Relaxed point defects in K5Hf4Au3O12 (P-62m)

Each is one defect in a periodic cell, named by the atoms that it adds and removes. Nearby atoms may have rearranged, and its site needn't be the most stable one. Unless it was free, the lattice is the bulk crystal's, which may come from another functional.

Hf in place of one O atom (Au9Hf13K15O35, charge +1, atomic moments summing to 0.7 μB), loosely relaxed in r2SCAN:
72
Lattice="8.7391 5.0455 0 0 10.0911 0 0 0 12.5717" pbc="T T T"
K 5.016 11.671 0.066
O 4.15 7.061 1.837
O 1.24 8.1 1.839
O 1.26 1.988 1.894
O 6.521 5.036 1.87
O 0.666 5.054 1.857
O 7.067 8.096 1.855
O 3.576 10.12 1.916
O 7.085 12.155 1.857
O 4.192 2.968 2.244
Hf 0.099 6.732 2.946
Hf 2.996 8.392 2.927
Hf 0.062 3.405 2.977
Hf 5.886 6.776 2.97
Hf 2.899 11.743 3.046
Hf 6.002 13.534 3.005
K 0.052 10.105 3.418
K 5.977 10.078 4.11
O 1.627 2.786 4.229
O 5.631 5.088 4.212
O 1.676 7.36 4.19
O 7.46 7.4 4.195
O 4.581 7.843 4.168
O 2.616 10.053 4.244
O 8.59 10.116 4.209
O 7.503 12.826 4.201
K 2.976 5.087 4.338
Au 4.539 12.383 5.692
Au 1.652 2.747 6.304
Au 5.636 5.061 6.277
Au 7.437 7.4 6.268
Au 1.646 7.496 6.253
Au 4.553 7.959 6.251
Au 0.146 10.079 6.275
Au 8.606 10.131 6.256
Hf 2.806 10.256 6.255
Au 7.389 12.795 6.269
K 2.971 5.108 8.215
K 5.954 10.157 8.243
O 1.694 2.802 8.345
O 5.598 5.066 8.319
O 1.661 7.415 8.303
O 7.486 7.379 8.331
O 4.581 7.854 8.321
O 2.728 10.136 8.252
O 8.605 10.128 8.293
O 7.445 12.824 8.321
O 4.58 12.369 8.39
K 0.06 10.12 9.141
Hf 0.065 6.758 9.545
Hf 5.848 13.447 9.539
Hf 0.075 3.405 9.564
Hf 5.893 6.765 9.55
Hf 3.009 8.445 9.56
Hf 3.047 11.844 9.582
O 0.655 5.089 10.65
O 1.235 8.127 10.644
O 3.589 10.127 10.641
O 1.215 2.054 10.677
O 6.487 5.095 10.652
O 4.131 7.092 10.652
O 7.056 8.12 10.657
O 7.059 12.131 10.66
O 4.12 3.093 10.751
K 4.733 5.096 12.519
K 2.111 6.568 12.496
K 7.937 6.591 12.515
K 5.039 8.632 12.514
K 1.847 10.12 12.534
K 7.623 10.135 12.517
K 7.95 13.653 12.504
K 2.095 3.573 12.552

Hf in place of one O atom (Au9Hf13K15O35, charge +3, atomic moments summing to 0.7 μB), loosely relaxed in r2SCAN:
72
Lattice="8.7391 5.0455 0 0 10.0911 0 0 0 12.5717" pbc="T T T"
K 1.99 3.526 0.034
K 1.736 10.107 0.1
O 7.057 12.233 1.831
O 6.418 5.024 1.926
O 7.08 7.877 1.863
O 1.204 2.009 2.045
O 1.189 8.043 1.986
K 5.768 9.96 1.992
O 0.512 5.033 2.151
O 4.06 7.075 2.194
O 3.953 3.184 2.257
O 3.172 10.097 2.263
Hf 5.921 6.654 3.038
Hf 8.709 8.314 3.043
Hf 8.679 11.83 3.011
Hf 5.875 13.468 3.032
Hf 2.906 1.777 3.231
Hf 2.863 8.347 3.156
O 5.06 11.523 3.701
O 4.941 8.501 4.205
O 7.601 10.085 4.227
O 1.546 2.882 4.343
O 5.492 5.039 4.27
K 2.903 5.062 4.271
O 7.484 7.165 4.269
O 1.552 7.26 4.311
O 7.43 12.928 4.268
K 0.078 10.037 4.361
Hf 5.683 10.266 5.004
Au 2.845 10.217 5.776
Au 5.452 5.04 6.31
Au 7.431 7.235 6.313
Au 1.564 7.357 6.331
Au 4.591 7.993 6.296
Au 8.19 10.065 6.295
Au 4.37 12.475 6.269
Au 7.295 12.817 6.315
Au 1.556 2.809 6.366
O 5.469 5.016 8.321
O 7.397 7.291 8.328
O 1.523 7.364 8.321
O 4.442 7.795 8.287
O 8.434 10.083 8.301
O 7.334 12.821 8.334
K 8.728 15.096 8.298
O 1.565 2.752 8.359
O 2.571 10.105 8.39
K 2.842 5.067 8.527
O 4.489 12.295 8.511
K 5.787 10.082 8.697
Hf 5.778 6.694 9.546
Hf 2.837 8.471 9.542
Hf 5.739 3.348 9.611
Hf 8.715 8.383 9.573
Hf 2.874 11.726 9.6
Hf 8.691 11.793 9.557
O 0.597 5.056 10.602
O 4.005 7.003 10.586
O 6.92 8.105 10.637
O 1.097 2.027 10.704
O 6.365 5.074 10.666
O 1.102 8.097 10.653
O 6.937 12.08 10.687
O 3.994 3.134 10.755
O 3.515 10.074 10.771
K 4.883 8.413 12.362
K 7.673 10.1 12.415
K 7.87 6.509 12.452
K 1.999 6.573 12.523
K 4.871 11.753 12.487
K 7.879 13.682 12.474
K 4.623 5.07 12.567

Hf in place of one O atom (Au9Hf13K15O35, charge -1, atomic moments summing to 0.7 μB), loosely relaxed in r2SCAN:
72
Lattice="8.7391 5.0455 0 0 10.0911 0 0 0 12.5717" pbc="T T T"
K 7.73 6.564 0.011
K 4.942 8.571 0.046
K 4.932 11.607 0.048
K 7.736 13.629 0.004
K 4.698 5.048 0.088
O 1.028 7.994 1.622
O 3.058 10.104 1.62
O 1.019 2.094 1.667
O 0.465 5.045 1.786
O 6.955 8.032 1.94
O 6.956 12.141 1.923
O 3.985 3.25 1.969
O 3.976 6.814 1.968
O 6.415 5.034 2.073
Hf 2.815 1.775 2.627
Hf 2.818 8.321 2.586
Hf 0.032 3.358 2.911
Hf 0.041 6.745 2.896
Hf 5.781 6.82 3.144
Hf 5.804 13.389 3.098
O 4.623 8.691 3.509
O 4.572 11.466 3.57
O 1.679 7.488 4.023
O 1.683 2.658 4.064
K 8.716 5.044 4.144
O 0.215 5.068 4.211
O 7.471 12.787 4.247
O 5.547 5.021 4.322
K 2.897 5.07 4.264
O 7.477 7.396 4.258
K 6.567 10.104 4.498
Hf 3.906 10.045 4.864
Au 4.623 7.64 6.116
Au 4.649 12.39 6.192
Au 1.746 2.729 6.254
Au 0.147 5.083 6.299
Au 7.487 7.351 6.33
Au 1.748 7.466 6.253
Au 7.478 12.821 6.32
Au 5.532 5.005 6.371
Au 2.027 10.152 6.5
K 5.916 10.072 8.193
O 8.563 10.097 8.311
O 1.653 2.795 8.376
O 5.527 5.034 8.408
K 2.922 5.056 8.358
O 1.654 7.297 8.404
O 7.411 7.341 8.368
O 7.406 12.828 8.359
O 4.536 7.962 8.603
O 4.553 12.187 8.648
K 8.541 5.038 8.69
O 2.328 10.094 8.697
Hf 0.004 3.362 9.567
Hf 0.007 6.736 9.572
Hf 5.76 6.774 9.66
Hf 2.918 8.426 9.673
Hf 2.921 11.75 9.686
Hf 5.763 13.404 9.673
O 1.082 2.055 10.714
O 0.54 5.045 10.679
O 6.429 5.051 10.733
O 1.08 8.051 10.724
O 6.96 8.112 10.694
O 6.966 12.081 10.704
O 4.049 6.968 10.848
O 4.042 3.136 10.857
O 3.552 10.094 10.858
K 1.447 10.097 12.321
K 2.01 6.447 12.431
K 2.002 3.629 12.453
K 7.481 10.097 12.487

Hf in place of one O atom (Au9Hf13K15O35, charge -3, atomic moments summing to 0.8 μB), loosely relaxed in r2SCAN:
72
Lattice="8.7391 5.0455 0 0 10.0911 0 0 0 12.5717" pbc="T T T"
K 4.976 8.607 0.026
K 4.932 11.638 0.034
K 4.69 5.025 0.074
O 0.989 8.086 1.535
O 3.182 10.127 1.487
O 1.02 2.046 1.651
O 0.49 5.024 1.721
O 4.061 6.825 1.849
O 6.976 8.01 1.896
O 6.939 12.144 1.865
O 4.01 3.213 1.97
O 6.425 5.01 2.02
Hf 2.824 8.339 2.467
Hf 2.819 1.692 2.621
Hf 0.045 3.352 2.897
Hf 0.08 6.734 2.851
Hf 5.787 6.8 3.078
Hf 5.817 13.357 3.063
O 4.682 8.621 3.482
O 4.626 11.438 3.604
O 1.768 7.288 3.76
O 1.671 2.665 4.019
O 0.171 5.057 4.145
K 2.912 5.049 4.237
O 7.468 7.404 4.242
K 0.017 10.085 4.247
O 7.491 12.76 4.218
O 5.574 5.011 4.278
K 6.589 10.085 4.661
Hf 3.89 9.951 4.775
Au 4.479 7.57 6.126
Au 1.678 7.712 6.238
Au 4.545 12.407 6.186
Au 1.672 2.792 6.257
Au 5.556 4.993 6.339
Au 0.271 5.219 6.315
Au 7.431 7.369 6.321
Au 7.482 12.815 6.319
Au 2.191 10.29 6.612
K 5.9 10.066 8.136
K 2.956 5.03 8.264
O 1.635 2.815 8.438
O 5.551 5.038 8.396
O 7.392 7.371 8.369
O 8.523 10.106 8.358
O 7.41 12.805 8.385
K 8.502 5.042 8.602
O 1.731 7.131 8.695
O 4.525 8.012 8.664
O 4.551 12.135 8.687
O 2.249 10.071 8.819
Hf 0.021 6.734 9.637
Hf 8.732 8.431 9.592
Hf 5.746 6.787 9.663
Hf 2.905 11.745 9.733
Hf 5.752 13.395 9.674
Hf 2.888 8.398 9.756
O 6.413 5.058 10.732
O 6.94 8.11 10.71
O 1.06 2.076 10.763
O 0.503 5.037 10.755
O 1 8.107 10.85
O 6.907 12.099 10.751
O 4.02 3.174 10.859
O 4.067 6.966 10.908
O 3.554 10.135 10.924
K 1.425 10.132 12.343
K 2.01 6.439 12.445
K 2.013 3.626 12.487
K 7.444 10.116 12.516
K 7.731 6.553 12.561
K 7.717 13.668 12.567

Hf in place of one K atom (Au9Hf13K14O36, charge +3), relaxed in r2SCAN:
72
Lattice="8.7391 5.0455 0 0 10.0911 0 0 0 12.5717" pbc="T T T"
K 7.854 6.586 0.002
K 1.777 10.094 0.002
K 7.856 13.605 -0.001
O 1.211 2.092 1.855
O 4.064 3.054 1.901
O 0.618 5.043 1.901
O 6.328 5.045 1.854
O 4.066 7.036 1.897
O 1.209 8 1.853
O 6.977 8.102 2.143
O 3.533 10.091 2.139
O 6.978 12.082 2.121
Hf 2.898 1.756 2.982
Hf 0.078 3.384 2.982
Hf 5.777 3.413 2.978
Hf 0.072 6.707 2.978
Hf 5.774 6.673 2.981
Hf 2.896 8.335 2.98
K 5.826 10.082 4.107
O 1.641 2.835 4.244
O 5.479 5.043 4.243
O 7.797 6.688 4.178
O 1.632 7.268 4.243
O 4.526 7.836 4.233
O 1.904 10.094 4.178
O 8.418 10.094 4.232
O 4.54 12.331 4.232
O 7.777 13.467 4.178
K 2.919 5.054 4.405
Hf 8.737 15.122 4.748
Au 1.613 2.795 6.288
Au 5.519 5.057 6.289
Au 7.551 7.135 6.272
Au 1.621 7.305 6.29
Au 4.525 7.839 6.269
Au 2.407 10.108 6.273
Au 8.418 10.103 6.271
Au 4.543 12.336 6.271
Au 7.532 13.049 6.275
O 1.594 2.761 8.305
O 5.552 5.049 8.308
O 1.599 7.33 8.309
O 7.426 7.329 8.287
O 4.508 7.806 8.288
O 2.638 10.095 8.285
K 5.827 10.089 8.329
O 8.463 10.094 8.29
O 4.512 12.373 8.291
O 7.419 12.849 8.281
K 2.916 5.048 8.377
K 0.001 0 8.699
Hf 0.004 3.372 9.55
Hf 5.822 6.732 9.55
Hf 2.921 8.407 9.549
Hf 2.92 1.689 9.55
Hf 5.821 3.365 9.55
Hf 0.005 6.722 9.55
O 1.157 2.003 10.631
O 4.077 3.038 10.629
O 0.593 5.049 10.63
O 6.433 5.049 10.63
O 4.078 7.062 10.633
O 1.156 8.095 10.628
O 6.989 8.085 10.626
O 3.507 10.095 10.626
O 6.99 12.106 10.626
K 2.057 3.56 12.486
K 4.633 5.049 12.485
K 2.057 6.536 12.483
K 4.954 8.58 12.534
K 7.58 10.095 12.534
K 4.955 11.61 12.532

Hf in place of one K atom (Au9Hf13K14O36, charge +2, atomic moments summing to 0.7 μB), relaxed in r2SCAN:
72
Lattice="8.7391 5.0455 0 0 10.0911 0 0 0 12.5717" pbc="T T T"
K 7.858 6.579 0.007
K 1.77 10.094 0.007
K 7.861 13.613 0.004
O 1.217 2.102 1.848
O 6.312 5.046 1.844
O 1.218 7.986 1.843
O 4.065 3.051 1.898
O 0.613 5.043 1.897
O 4.068 7.041 1.894
O 6.971 8.113 2.112
O 3.545 10.091 2.108
O 6.973 12.072 2.089
Hf 2.897 1.748 2.982
Hf 0.07 3.38 2.983
Hf 5.784 3.41 2.978
Hf 0.065 6.712 2.977
Hf 5.782 6.677 2.981
Hf 2.895 8.344 2.98
O 7.774 6.727 4.145
O 1.948 10.094 4.144
K 5.826 10.081 4.139
O 7.758 13.432 4.141
O 1.639 2.833 4.24
O 5.484 5.043 4.239
O 1.628 7.273 4.239
O 4.525 7.835 4.23
O 8.416 10.095 4.227
O 4.541 12.33 4.227
K 2.919 5.055 4.437
Hf 8.737 15.123 4.601
Au 1.609 2.787 6.296
Au 5.535 5.055 6.297
Au 7.536 7.159 6.264
Au 1.611 7.32 6.297
Au 4.522 7.833 6.275
Au 2.437 10.106 6.265
Au 8.422 10.104 6.275
Au 4.542 12.34 6.275
Au 7.518 13.024 6.269
O 1.597 2.764 8.323
O 5.552 5.048 8.324
O 1.598 7.331 8.325
O 7.415 7.348 8.315
O 4.506 7.804 8.301
O 2.659 10.095 8.315
K 5.827 10.088 8.309
O 8.463 10.094 8.305
O 4.513 12.373 8.306
O 7.409 12.831 8.314
K 2.917 5.05 8.364
K 0.002 0 8.561
Hf 5.83 6.735 9.559
Hf 2.919 8.415 9.559
Hf 8.737 8.413 9.56
Hf 2.919 11.771 9.56
Hf 8.736 11.773 9.561
Hf 5.829 13.451 9.561
O 1.153 1.996 10.644
O 4.077 3.036 10.644
O 0.59 5.048 10.645
O 6.439 5.049 10.643
O 4.079 7.064 10.646
O 1.154 8.1 10.642
O 6.987 8.087 10.663
O 3.51 10.094 10.664
O 6.988 12.103 10.667
K 2.058 3.561 12.489
K 4.63 5.048 12.486
K 2.059 6.532 12.484
K 4.956 8.583 12.544
K 7.574 10.094 12.544
K 4.957 11.605 12.543

Hf in place of one Au atom (Au8Hf13K15O36, charge +3), loosely relaxed in r2SCAN:
72
Lattice="8.7391 5.0455 0 0 10.0911 0 0 0 12.5717" pbc="T T T"
K 4.678 5.044 -0.001
K 4.945 8.56 -0.001
K 1.759 10.091 0.001
K 4.948 11.616 -0.001
O 1.171 2.016 1.907
O 0.575 5.043 1.912
O 1.172 8.066 1.908
O 6.981 8.079 1.931
O 6.983 12.098 1.926
O 4.059 3.036 1.953
O 6.428 5.043 1.951
O 4.058 7.051 1.958
O 3.503 10.088 1.981
Hf 2.902 1.694 2.978
Hf 0.006 3.356 2.987
Hf 0.002 6.729 2.986
Hf 5.826 6.724 3.008
Hf 2.902 8.4 2.977
Hf 5.823 13.452 3.007
K 5.959 10.092 4.025
K 8.665 5.034 4.107
O 1.577 2.681 4.271
O 5.502 5.042 4.266
K 2.846 5.056 4.262
O 7.404 7.346 4.259
O 1.56 7.435 4.28
O 4.514 7.88 4.272
O 8.586 10.087 4.267
O 4.513 12.302 4.269
O 7.392 12.812 4.261
O 2.559 10.095 4.372
Au 1.568 2.576 6.284
Au 5.488 5.043 6.284
Au 7.41 7.321 6.285
Au 1.532 7.557 6.285
Au 4.581 7.931 6.284
Hf 2.976 10.078 6.285
Au 8.611 10.082 6.285
Au 4.556 12.255 6.284
Au 7.391 12.819 6.285
O 2.555 10.095 8.196
O 1.576 2.682 8.297
O 5.501 5.043 8.302
K 2.845 5.057 8.307
O 7.402 7.347 8.309
O 1.558 7.435 8.29
O 4.512 7.881 8.295
O 8.584 10.088 8.303
O 4.512 12.301 8.299
O 7.39 12.813 8.309
K 8.663 5.036 8.46
K 5.956 10.092 8.545
Hf 2.9 1.694 9.589
Hf 0.005 3.356 9.581
Hf 5.819 3.362 9.561
Hf 0 6.729 9.585
Hf 5.823 6.724 9.559
Hf 2.901 8.402 9.591
O 4.056 3.036 10.615
O 6.426 5.044 10.617
O 4.056 7.052 10.61
O 6.978 8.079 10.636
O 3.5 10.089 10.589
O 6.979 12.101 10.643
O 1.168 2.015 10.661
O 0.572 5.043 10.657
O 1.17 8.068 10.66
K 2.037 3.552 12.57
K 2.038 6.534 12.569
K 7.867 6.562 12.57
K 7.559 10.088 12.57
K 7.868 13.621 12.57

Hf in place of one Au atom (Au8Hf13K15O36, charge +1), loosely relaxed in r2SCAN:
72
Lattice="8.7391 5.0455 0 0 10.0911 0 0 0 12.5717" pbc="T T T"
K 2.042 3.55 0
K 4.661 5.046 -0.001
K 2.042 6.539 0
K 1.744 10.091 0
K 7.571 10.092 -0.001
K 4.966 11.599 -0.001
O 1.168 2.012 1.891
O 4.066 3.034 1.9
O 0.591 5.046 1.9
O 6.427 5.044 1.907
O 4.067 7.057 1.893
O 1.167 8.076 1.892
O 6.988 8.084 1.901
O 3.516 10.089 1.913
O 6.99 12.099 1.903
Hf 2.917 1.685 2.964
Hf 0.003 3.359 2.984
Hf 5.823 3.361 2.99
Hf 0.002 6.729 2.984
Hf 5.824 6.726 2.988
Hf 2.915 8.402 2.961
O 1.586 2.707 4.242
O 5.545 5.042 4.233
K 8.68 5.044 4.194
O 1.582 7.387 4.244
O 7.402 7.359 4.236
O 4.49 7.798 4.23
K 5.899 10.083 4.205
O 8.544 10.092 4.247
O 4.5 12.362 4.229
O 7.397 12.818 4.244
K 2.887 5.049 4.311
O 2.627 10.088 4.291
Au 1.567 2.599 6.284
Au 5.541 5.044 6.284
Au 7.394 7.361 6.285
Au 1.547 7.512 6.285
Au 4.491 7.854 6.284
Hf 2.809 10.074 6.283
Au 8.577 10.099 6.284
Au 4.495 12.309 6.284
Au 7.38 12.825 6.285
O 1.585 2.709 8.326
K 2.886 5.05 8.256
O 5.544 5.043 8.336
O 1.58 7.388 8.325
O 7.399 7.361 8.334
O 4.487 7.798 8.338
O 2.624 10.089 8.276
O 8.544 10.093 8.322
O 4.498 12.361 8.339
O 7.394 12.818 8.325
K 8.679 5.043 8.375
K 5.898 10.082 8.363
Hf 2.914 1.683 9.603
Hf 0.002 3.36 9.584
Hf 5.82 3.362 9.578
Hf 0.001 6.729 9.584
Hf 5.821 6.726 9.583
Hf 2.914 8.406 9.607
O 1.166 2.013 10.678
O 4.062 3.033 10.668
O 0.589 5.046 10.669
O 6.425 5.044 10.662
O 4.064 7.058 10.675
O 1.167 8.075 10.678
O 6.987 8.085 10.667
O 3.515 10.09 10.656
O 6.987 12.099 10.665
K 7.871 6.554 12.57
K 4.969 8.586 12.57
K 7.87 13.628 12.569

Hf in place of one Au atom (Au8Hf13K15O36, charge +2, atomic moments summing to 0.7 μB), relaxed in r2SCAN:
72
Lattice="8.7391 5.0455 0 0 10.0911 0 0 0 12.5717" pbc="T T T"
K 4.673 5.045 -0.001
K 1.747 10.091 -0.001
K 7.567 10.09 -0.001
K 7.868 13.625 -0.001
O 1.169 2.015 1.901
O 4.066 3.033 1.926
O 0.583 5.044 1.909
O 6.428 5.043 1.933
O 4.066 7.055 1.925
O 1.171 8.068 1.9
O 6.985 8.082 1.919
O 3.512 10.089 1.934
O 6.987 12.099 1.916
Hf 2.911 1.686 2.97
Hf 0.005 3.357 2.987
Hf 5.821 3.361 3.002
Hf 0.001 6.73 2.985
Hf 5.824 6.725 3.001
Hf 2.912 8.406 2.966
K 5.923 10.087 4.141
K 8.68 5.038 4.183
O 7.403 7.354 4.249
O 1.581 2.69 4.261
O 5.524 5.042 4.252
K 2.866 5.055 4.287
O 1.566 7.422 4.266
O 4.495 7.831 4.256
O 2.612 10.093 4.313
O 8.567 10.09 4.26
O 4.5 12.338 4.255
O 7.392 12.812 4.253
Au 1.569 2.603 6.284
Au 5.52 5.045 6.284
Au 7.399 7.344 6.284
Au 1.538 7.524 6.284
Au 4.518 7.86 6.284
Hf 2.87 10.077 6.284
Au 8.59 10.091 6.284
Au 4.512 12.313 6.284
Au 7.379 12.815 6.284
O 1.579 2.69 8.308
O 5.524 5.043 8.316
K 2.865 5.055 8.282
O 1.565 7.421 8.302
O 7.401 7.354 8.319
O 4.493 7.832 8.313
O 2.611 10.093 8.255
O 8.567 10.091 8.309
O 4.499 12.337 8.314
O 7.391 12.813 8.315
K 8.679 5.038 8.385
K 5.923 10.087 8.427
Hf 2.91 1.686 9.599
Hf 0.004 3.357 9.582
Hf 5.82 3.362 9.567
Hf 0 6.73 9.584
Hf 5.823 6.725 9.568
Hf 2.911 8.406 9.602
O 4.064 3.034 10.642
O 6.426 5.043 10.636
O 4.064 7.055 10.643
O 6.984 8.082 10.649
O 3.51 10.088 10.634
O 1.168 2.015 10.668
O 0.581 5.045 10.66
O 1.17 8.068 10.668
O 6.985 12.099 10.653
K 2.042 3.55 12.57
K 2.043 6.535 12.57
K 7.867 6.558 12.57
K 4.96 8.574 12.57
K 4.96 11.605 12.57

Au in place of one O atom (Au10Hf12K15O35, charge +1), loosely relaxed in r2SCAN:
72
Lattice="8.7391 5.0455 0 0 10.0911 0 0 0 12.5717" pbc="T T T"
K 2 3.547 0.008
K 1.997 6.548 0.007
K 1.862 10.092 0.051
O 6.947 8.041 1.848
O 6.948 12.135 1.846
O 1.146 2.019 1.948
O 3.992 3.093 1.928
O 0.491 5.046 1.862
O 6.375 5.045 1.864
O 3.99 6.996 1.925
O 1.141 8.083 1.945
Au 4.584 10.091 2.049
Hf 5.793 3.375 2.967
Hf 5.792 6.713 2.967
Hf 8.647 8.436 2.967
Hf 8.65 11.745 2.969
Hf 2.827 1.876 3.138
Hf 2.828 8.214 3.134
O 2.566 10.09 4.048
O 5.599 5.045 4.219
K 8.661 5.042 4.237
O 7.365 7.352 4.218
O 8.361 10.09 4.222
O 7.363 12.821 4.221
O 1.523 2.888 4.278
O 1.529 7.193 4.269
O 4.45 7.689 4.296
O 4.456 12.486 4.294
K 2.973 5.043 4.466
K 5.81 10.084 4.831
Au 2.634 10.099 6.196
Au 1.553 2.767 6.318
Au 5.608 5.053 6.262
Au 1.559 7.327 6.316
Au 7.407 7.352 6.271
Au 4.462 7.735 6.328
Au 8.498 10.099 6.291
Au 4.473 12.444 6.33
Au 7.398 12.826 6.27
K 0.012 10.088 8.244
O 1.588 2.739 8.339
O 5.571 5.046 8.298
O 1.59 7.349 8.341
O 7.435 7.332 8.316
O 4.518 7.827 8.337
O 2.648 10.092 8.28
O 8.503 10.091 8.337
O 4.525 12.344 8.342
O 7.43 12.842 8.31
K 2.915 5.046 8.386
K 5.853 10.087 8.367
Hf 5.836 3.383 9.533
Hf 5.836 6.707 9.533
Hf 0.009 3.358 9.582
Hf 0.008 6.732 9.581
Hf 2.908 8.413 9.56
Hf 2.909 11.768 9.56
O 4.025 3.126 10.578
O 4.026 6.968 10.582
O 6.989 8.059 10.64
O 3.539 10.091 10.643
O 6.991 12.126 10.641
O 1.168 1.997 10.678
O 0.571 5.046 10.68
O 6.42 5.046 10.65
O 1.167 8.097 10.676
K 5.041 8.339 12.375
K 5.04 11.847 12.372
K 4.614 5.047 12.52
K 7.913 6.528 12.542
K 7.481 10.093 12.533
K 7.913 13.655 12.546

Au in place of one O atom (Au10Hf12K15O35, charge -1), relaxed in r2SCAN:
72
Lattice="8.7391 5.0455 0 0 10.0911 0 0 0 12.5717" pbc="T T T"
K 1.895 10.094 0.176
O 0.449 5.045 1.846
O 6.991 7.963 1.832
O 6.991 12.212 1.833
O 1.17 2.244 1.864
O 4.005 3.075 1.914
O 6.389 5.044 1.897
O 4.006 7.008 1.903
O 1.168 7.847 1.851
Au 4.983 10.091 2.293
O 2.173 10.089 2.754
Hf 5.784 3.36 2.989
Hf 5.785 6.727 2.987
Hf 8.659 8.444 2.958
Hf 8.664 11.737 2.957
Hf 2.829 1.825 3.113
Hf 2.829 8.258 3.089
O 5.593 5.045 4.232
K 8.691 5.044 4.224
O 7.351 7.37 4.238
O 7.354 12.81 4.239
O 1.5 2.813 4.276
O 1.507 7.278 4.263
O 4.427 7.629 4.313
O 8.46 10.094 4.254
O 4.444 12.54 4.317
K 2.921 5.047 4.429
K 5.908 10.084 4.994
Au 2.76 10.107 5.8
Au 1.57 2.675 6.327
Au 5.592 5.051 6.28
Au 1.579 7.438 6.328
Au 7.399 7.367 6.286
Au 8.609 10.106 6.318
Au 7.392 12.819 6.283
Au 4.432 7.736 6.355
Au 4.447 12.433 6.365
K 0.065 10.091 8.069
O 5.553 5.045 8.336
O 7.448 7.33 8.338
O 7.442 12.849 8.333
O 1.61 2.736 8.373
K 2.912 5.046 8.367
O 1.612 7.349 8.382
O 4.516 7.847 8.385
K 5.866 10.084 8.403
O 8.517 10.094 8.37
O 4.526 12.319 8.396
O 2.558 10.09 8.533
Hf 0.03 3.349 9.599
Hf 5.841 3.383 9.572
Hf 0.028 6.745 9.6
Hf 5.841 6.707 9.571
Hf 2.912 8.46 9.621
Hf 2.914 11.721 9.623
O 4.084 3.132 10.65
O 1.182 2.019 10.73
O 0.591 5.047 10.694
O 6.458 5.047 10.673
O 4.086 6.963 10.651
O 1.18 8.08 10.729
O 7.009 8.063 10.668
O 7.009 12.125 10.672
O 3.626 10.092 10.813
K 5.046 8.395 12.447
K 5.042 11.79 12.449
K 2.065 6.489 12.546
K 7.491 10.094 12.538
K 2.064 3.601 12.558
K 4.68 5.045 12.56
K 7.96 6.521 12.555
K 7.959 13.664 12.559

Au in place of one O atom (Au10Hf12K15O35, charge -3), loosely relaxed in r2SCAN:
72
Lattice="8.7391 5.0455 0 0 10.0911 0 0 0 12.5717" pbc="T T T"
K 2.075 3.621 0.059
O 4.19 3.022 1.704
O 1.06 1.861 1.791
O 0.485 5.08 1.778
O 4.099 6.984 1.819
O 1.164 8.051 1.81
O 6.946 8.094 1.807
O 3.509 10.039 1.79
O 7.01 12.114 1.837
O 6.482 5.044 1.86
Hf 2.902 1.829 2.779
Hf 0.054 3.408 2.924
Hf 0.005 6.71 2.942
Hf 5.858 6.744 2.921
Hf 2.928 8.372 2.852
Hf 5.838 13.441 2.933
O 1.893 3.303 3.612
K 8.549 5.031 4.085
O 4.531 12.407 4.122
O 5.646 5.04 4.19
O 1.583 7.341 4.167
O 7.436 7.409 4.153
O 4.518 7.731 4.159
O 8.471 10.109 4.197
O 7.395 12.779 4.195
K 5.849 10.08 4.293
K 3.026 5.187 4.643
Au 2.677 10.196 4.797
Au 1.418 2.173 6.158
Au 1.569 7.489 6.25
Au 5.66 5.051 6.265
Au 7.405 7.441 6.254
Au 4.491 7.828 6.268
Au 8.595 10.05 6.272
Au 4.381 12.4 6.251
Au 7.339 12.713 6.252
Au 2.914 10.1 7.328
K 8.499 5.003 7.944
K 2.967 5.12 8.149
O 5.614 5.023 8.329
O 1.566 7.358 8.32
O 8.525 10.094 8.332
O 7.367 12.746 8.309
O 7.433 7.386 8.356
O 4.503 7.713 8.365
O 4.481 12.399 8.384
K 5.883 10.072 8.466
O 1.729 3.01 8.632
O 1.768 10.137 9.375
Hf 0.062 3.371 9.63
Hf 0.031 6.717 9.579
Hf 5.841 6.722 9.603
Hf 2.908 8.444 9.616
Hf 5.811 13.428 9.585
Hf 2.834 1.743 9.669
O 3.91 10.014 10.579
O 6.461 5.022 10.662
O 0.551 5.067 10.714
O 4.088 6.972 10.699
O 6.951 8.064 10.707
O 7.005 12.105 10.671
O 4.12 3.053 10.769
O 1.225 7.891 10.769
O 1.146 2.151 10.922
K 1.799 10.066 12.392
K 4.72 5.028 12.535
K 7.884 6.526 12.549
K 4.984 8.528 12.521
K 7.512 10.06 12.511
K 5.026 11.521 12.498
K 7.929 13.628 12.527
K 2.102 6.473 12.57
